Relaxed structures: I41/amd Sn(100) on P63/mmc Cr2AlC(0001)

3 cells of Sn(100) on 8 of Cr2AlC(0001), with [010] along [11-20]; the film is strained by +2.4% and −3.2% in the plane and +1.2% along its normal. The learned potential PET-MAD placed the film on the substrate, for up to three pairs of terminations. DFT then relaxed up to 6 Å on each side of the interface, with the rest of the substrate held and the rest of the film rigid, and the same atoms of each slab alone.

The interface (Al16C16Cr32Sn24), relaxed in r2SCAN+rVV10:
88
Lattice="5.6485 0 0 0 9.7834 0 0 0 35.84" pbc="T T F"
Al 2.819 1.637 6.998
Al 5.644 1.637 6.998
Al 1.407 4.082 6.998
Al 4.231 4.082 6.998
Al 2.819 6.528 6.998
Al 5.644 6.528 6.998
Al 1.407 8.974 6.998
Al 4.231 8.974 6.998
Cr 1.412 0.818 9.174
Cr 4.236 0.818 9.174
Cr 0 3.264 9.174
Cr 2.824 3.264 9.174
Cr 1.412 5.71 9.174
Cr 4.236 5.71 9.174
Cr 0 8.156 9.174
Cr 2.824 8.156 9.174
C 0 0.004 10.232
C 2.824 0.004 10.232
C 1.412 2.45 10.232
C 4.236 2.45 10.232
C 0 4.895 10.232
C 2.824 4.895 10.232
C 1.412 7.341 10.232
C 4.236 7.341 10.232
Cr 0.001 1.633 11.313
Cr 2.825 1.633 11.313
Cr 1.413 4.079 11.313
Cr 4.237 4.079 11.313
Cr 0.001 6.525 11.313
Cr 2.825 6.525 11.313
Cr 1.413 8.971 11.313
Cr 4.237 8.971 11.313
Al 1.409 0.81 13.389
Al 4.233 0.81 13.389
Al 0.002 3.262 13.387
Al 2.826 3.262 13.39
Al 1.412 5.713 13.394
Al 4.238 5.712 13.396
Al 5.646 8.149 13.395
Al 2.822 8.151 13.395
Cr 2.818 1.634 15.462
Cr 5.639 1.629 15.454
Cr 1.413 4.083 15.466
Cr 4.238 4.082 15.468
Cr 0.007 6.531 15.486
Cr 2.828 6.532 15.481
Cr 1.396 8.96 15.478
Cr 4.237 8.951 15.477
C 2.81 0 16.54
C 5.647 0.002 16.549
C 4.228 2.437 16.523
C 1.4 2.463 16.519
C 2.841 4.886 16.533
C 0.011 4.882 16.551
C 1.41 7.33 16.574
C 4.23 7.342 16.575
Cr 4.225 0.799 17.561
Cr 1.404 0.857 17.559
Cr 5.626 3.24 17.579
Cr 2.825 3.258 17.625
Cr 1.437 5.683 17.584
Cr 4.26 5.702 17.583
Cr 2.801 8.186 17.599
Cr 5.645 8.155 17.659
Sn 4.077 2.096 19.827
Sn 1.224 2.669 19.832
Sn 3.026 5.173 19.812
Sn 0.204 6.251 19.801
Sn 4.07 8.772 19.83
Sn 1.279 9.316 19.812
Sn 3.773 1.722 22.719
Sn 0.915 3.215 22.704
Sn 3.629 4.947 22.68
Sn 0.806 6.483 22.674
Sn 3.751 8.222 22.704
Sn 0.958 9.718 22.707
Sn 3.733 1.832 25.699
Sn 0.908 3.081 25.701
Sn 3.733 5.093 25.699
Sn 0.908 6.342 25.701
Sn 3.733 8.354 25.699
Sn 0.908 9.603 25.701
Sn 0.91 0.129 28.67
Sn 3.735 1.528 28.669
Sn 0.91 3.39 28.67
Sn 3.735 4.789 28.669
Sn 0.91 6.651 28.67
Sn 3.735 8.05 28.669

The strained slab of I41/amd Sn(100) alone (Sn24), relaxed in r2SCAN+rVV10:
24
Lattice="5.6485 0 0 0 9.7834 0 0 0 22.4" pbc="T T F"
Sn 0.868 0.017 6.813
Sn 3.692 1.669 6.811
Sn 0.867 3.279 6.812
Sn 3.691 4.931 6.813
Sn 0.868 6.54 6.814
Sn 3.692 8.191 6.813
Sn 0.868 0.075 9.711
Sn 3.692 1.61 9.709
Sn 0.868 3.336 9.71
Sn 3.692 4.871 9.71
Sn 0.868 6.597 9.71
Sn 3.692 8.132 9.709
Sn 3.696 1.846 12.675
Sn 0.87 3.095 12.677
Sn 3.696 5.107 12.675
Sn 0.87 6.356 12.677
Sn 3.696 8.368 12.675
Sn 0.87 9.618 12.677
Sn 0.873 0.143 15.646
Sn 3.697 1.543 15.646
Sn 0.873 3.404 15.646
Sn 3.697 4.804 15.646
Sn 0.873 6.665 15.646
Sn 3.697 8.065 15.646

The interface (Al16C16Cr32Sn24), relaxed in r2SCAN+rVV10:
88
Lattice="5.6485 0 0 0 9.7834 0 0 0 35.84" pbc="T T F"
Cr 0.002 1.631 6.894
Cr 2.827 1.631 6.894
Cr 1.414 4.077 6.894
Cr 4.239 4.077 6.894
Cr 0.002 6.523 6.894
Cr 2.827 6.523 6.894
Cr 1.414 8.968 6.894
Cr 4.239 8.968 6.894
C 0.002 0.001 7.905
C 2.826 0.001 7.905
C 1.414 2.447 7.905
C 4.238 2.447 7.905
C 0.002 4.893 7.905
C 2.826 4.893 7.905
C 1.414 7.339 7.905
C 4.238 7.339 7.905
Cr 1.416 0.817 8.999
Cr 4.24 0.817 8.999
Cr 0.004 3.262 8.999
Cr 2.828 3.262 8.999
Cr 1.416 5.708 8.999
Cr 4.24 5.708 8.999
Cr 0.004 8.154 8.999
Cr 2.828 8.154 8.999
Al 0 1.631 11.098
Al 2.824 1.631 11.098
Al 1.412 4.076 11.098
Al 4.236 4.076 11.098
Al 0 6.522 11.098
Al 2.824 6.522 11.098
Al 1.412 8.968 11.098
Al 4.236 8.968 11.098
Cr 1.412 0.811 13.18
Cr 4.239 0.811 13.18
Cr 0.001 3.256 13.18
Cr 2.825 3.26 13.178
Cr 1.415 5.703 13.177
Cr 4.235 5.703 13.177
Cr 0.001 8.153 13.177
Cr 2.825 8.151 13.179
C 2.825 0 14.249
C 1.414 2.444 14.248
C 4.236 2.443 14.248
C 0.001 4.891 14.245
C 2.825 4.891 14.244
C 1.412 7.337 14.245
C 4.238 7.337 14.245
C 0.001 9.782 14.245
Cr 0.001 1.626 15.32
Cr 2.825 1.63 15.306
Cr 1.415 4.077 15.318
Cr 4.236 4.077 15.318
Cr 0.001 6.522 15.3
Cr 2.825 6.522 15.316
Cr 1.411 8.969 15.319
Cr 4.239 8.969 15.319
Al 1.404 0.809 17.349
Al 4.246 0.81 17.349
Al 0.001 3.263 17.296
Al 2.826 3.279 17.348
Al 1.421 5.703 17.335
Al 4.23 5.702 17.335
Al 0.001 8.162 17.346
Al 2.826 8.152 17.298
Sn 0.006 6.427 19.839
Sn 2.83 1.651 19.855
Sn 2.83 4.919 19.855
Sn 0.005 9.693 19.88
Sn 0.005 3.142 20.005
Sn 2.83 8.208 20.015
Sn 0.007 0.108 22.92
Sn 2.831 1.429 22.907
Sn 0.009 3.373 22.948
Sn 2.833 4.696 22.909
Sn 0.008 6.616 22.905
Sn 2.833 7.917 22.952
Sn 2.831 1.768 25.88
Sn 0.006 3.017 25.882
Sn 2.831 5.029 25.88
Sn 0.006 6.278 25.882
Sn 2.831 8.29 25.88
Sn 0.006 9.539 25.882
Sn 0.008 0.064 28.851
Sn 2.833 1.464 28.851
Sn 0.008 3.326 28.851
Sn 2.833 4.725 28.851
Sn 0.008 6.587 28.851
Sn 2.833 7.986 28.851
